Relaxed point defects in InGa7Sb8 (F-43m)

Each is one defect in a periodic cell, named by the atoms that it adds and removes. Nearby atoms may have rearranged, and its site needn't be the most stable one. Unless it was free, the lattice is the bulk crystal's, which may come from another functional.

One interstitial H atom (Ga28HIn4Sb32, charge +1), loosely relaxed in HSE06:
65
Lattice="0 12.3171 0 -12.3171 0 0 0 0 12.3171" pbc="T T T"
Ga -6.163 0.019 0.001
Ga -3.082 9.272 0.005
Sb -7.695 1.566 1.54
Sb -1.65 1.587 1.534
Sb -10.74 4.712 1.475
Sb -1.551 7.727 1.542
Sb -4.623 10.803 1.544
Sb -4.576 4.602 1.589
Sb -7.737 7.777 1.58
Sb -10.73 10.745 1.594
Ga -0.272 3.399 2.795
Ga -3.101 0.021 3.098
Ga -6.164 3.111 3.07
Ga -9.226 6.212 3.086
Ga -3.096 6.196 3.081
Ga -6.132 9.238 3.078
Ga -0.012 9.263 3.076
Ga -9.131 12.236 3.054
H -11.437 2.252 3.687
Sb -4.577 1.626 4.563
Sb -1.627 4.644 4.629
Sb -7.695 4.655 4.607
Sb -4.618 7.712 4.63
Sb -10.721 7.795 4.56
Sb -7.688 10.705 4.605
Sb -1.564 10.783 4.617
Sb -10.536 1.295 4.874
In -6.13 0.031 6.167
Ga -3.104 3.087 6.175
Ga -9.166 3.156 6.227
In -12.282 6.222 6.164
Ga -6.165 6.183 6.165
Ga -9.233 9.253 6.173
Ga -3.091 9.25 6.175
Ga -0.084 12.266 6.233
Sb -1.564 1.563 7.723
Sb -4.625 4.648 7.702
Sb -7.702 7.713 7.708
Sb -10.771 10.784 7.72
Sb -7.723 1.597 7.771
Sb -10.739 4.601 7.758
Sb -1.586 7.77 7.753
Sb -4.568 10.749 7.761
Ga -9.237 0.02 9.246
Ga -6.152 3.108 9.246
Ga -0.014 3.11 9.239
Ga -9.232 6.175 9.248
Ga -3.084 6.186 9.234
Ga -6.169 9.262 9.239
Ga -3.081 0.004 9.264
Ga -0.012 9.259 9.254
Sb -10.724 1.63 10.712
Sb -7.731 4.601 10.739
Sb -4.56 7.789 10.72
Sb -4.634 1.554 10.772
Sb -1.55 4.648 10.773
Sb -10.768 7.733 10.766
Sb -7.702 10.8 10.781
Sb -1.572 10.759 10.755
In -12.279 0.043 12.312
Ga -9.227 3.095 12.3
Ga -3.121 3.118 12.283
In -6.141 6.204 12.308
Ga -0.023 6.222 12.282
Ga -9.239 9.263 12.315

One interstitial H atom (Ga28HIn4Sb32, charge -1), loosely relaxed in HSE06:
65
Lattice="0 12.3171 0 -12.3171 0 0 0 0 12.3171" pbc="T T T"
Ga -6.153 0.005 0.008
Ga -9.229 3.058 0.034
Ga -3.098 9.246 0.034
Sb -10.774 4.623 1.526
Sb -1.534 7.701 1.526
Sb -7.703 1.51 1.571
Sb -1.583 1.591 1.575
Sb -4.569 4.576 1.574
Sb -7.709 7.772 1.565
Sb -10.705 10.768 1.564
Sb -4.648 10.771 1.57
Ga -9.203 6.159 3.024
Ga -12.313 9.271 3.024
Ga -3.08 0.004 3.07
Ga -6.152 3.077 3.071
Ga 0 3.086 3.07
Ga -3.075 6.162 3.069
Ga -6.239 9.31 3.153
Ga -9.168 12.239 3.152
Sb -10.748 7.726 4.454
Sb -10.751 1.546 4.587
Sb -4.591 1.566 4.572
Sb -1.62 4.541 4.565
Sb -7.683 4.633 4.607
Sb -4.613 7.726 4.587
Sb -1.524 10.791 4.607
Sb -7.968 10.511 4.751
In -6.248 12.229 6.046
Ga -12.316 0.048 6.136
Ga -9.227 3.083 6.147
In -12.31 6.166 6.092
Ga -6.11 6.159 6.136
Ga -3.076 9.25 6.146
Ga -3.103 3.054 6.165
Ga -9.735 8.739 6.661
H -10.686 7.788 7.608
Sb -7.702 1.594 7.707
Sb -1.534 1.558 7.697
Sb -10.706 4.6 7.713
Sb -4.6 4.624 7.697
Sb -7.587 7.657 7.746
Sb -1.558 7.77 7.713
Sb -4.566 10.774 7.706
Sb -10.817 10.887 7.745
Ga -3.075 0.011 9.232
Ga -9.204 0.052 9.231
Ga -12.29 3.114 9.208
Ga -6.148 3.085 9.234
Ga -9.198 6.16 9.233
Ga -3.043 6.185 9.208
Ga -6.105 9.27 9.232
Ga 0.001 9.279 9.233
Sb -10.709 1.624 10.715
Sb -7.753 4.539 10.743
Sb -10.755 7.721 10.749
Sb -4.533 7.765 10.716
Sb -1.62 10.724 10.742
Sb -4.613 1.546 10.777
Sb -1.52 4.637 10.762
Sb -7.683 10.792 10.763
In -12.311 0.017 12.277
Ga -3.066 3.094 12.303
Ga -12.29 6.185 12.292
In -6.144 6.166 12.278
Ga -9.229 9.247 12.307
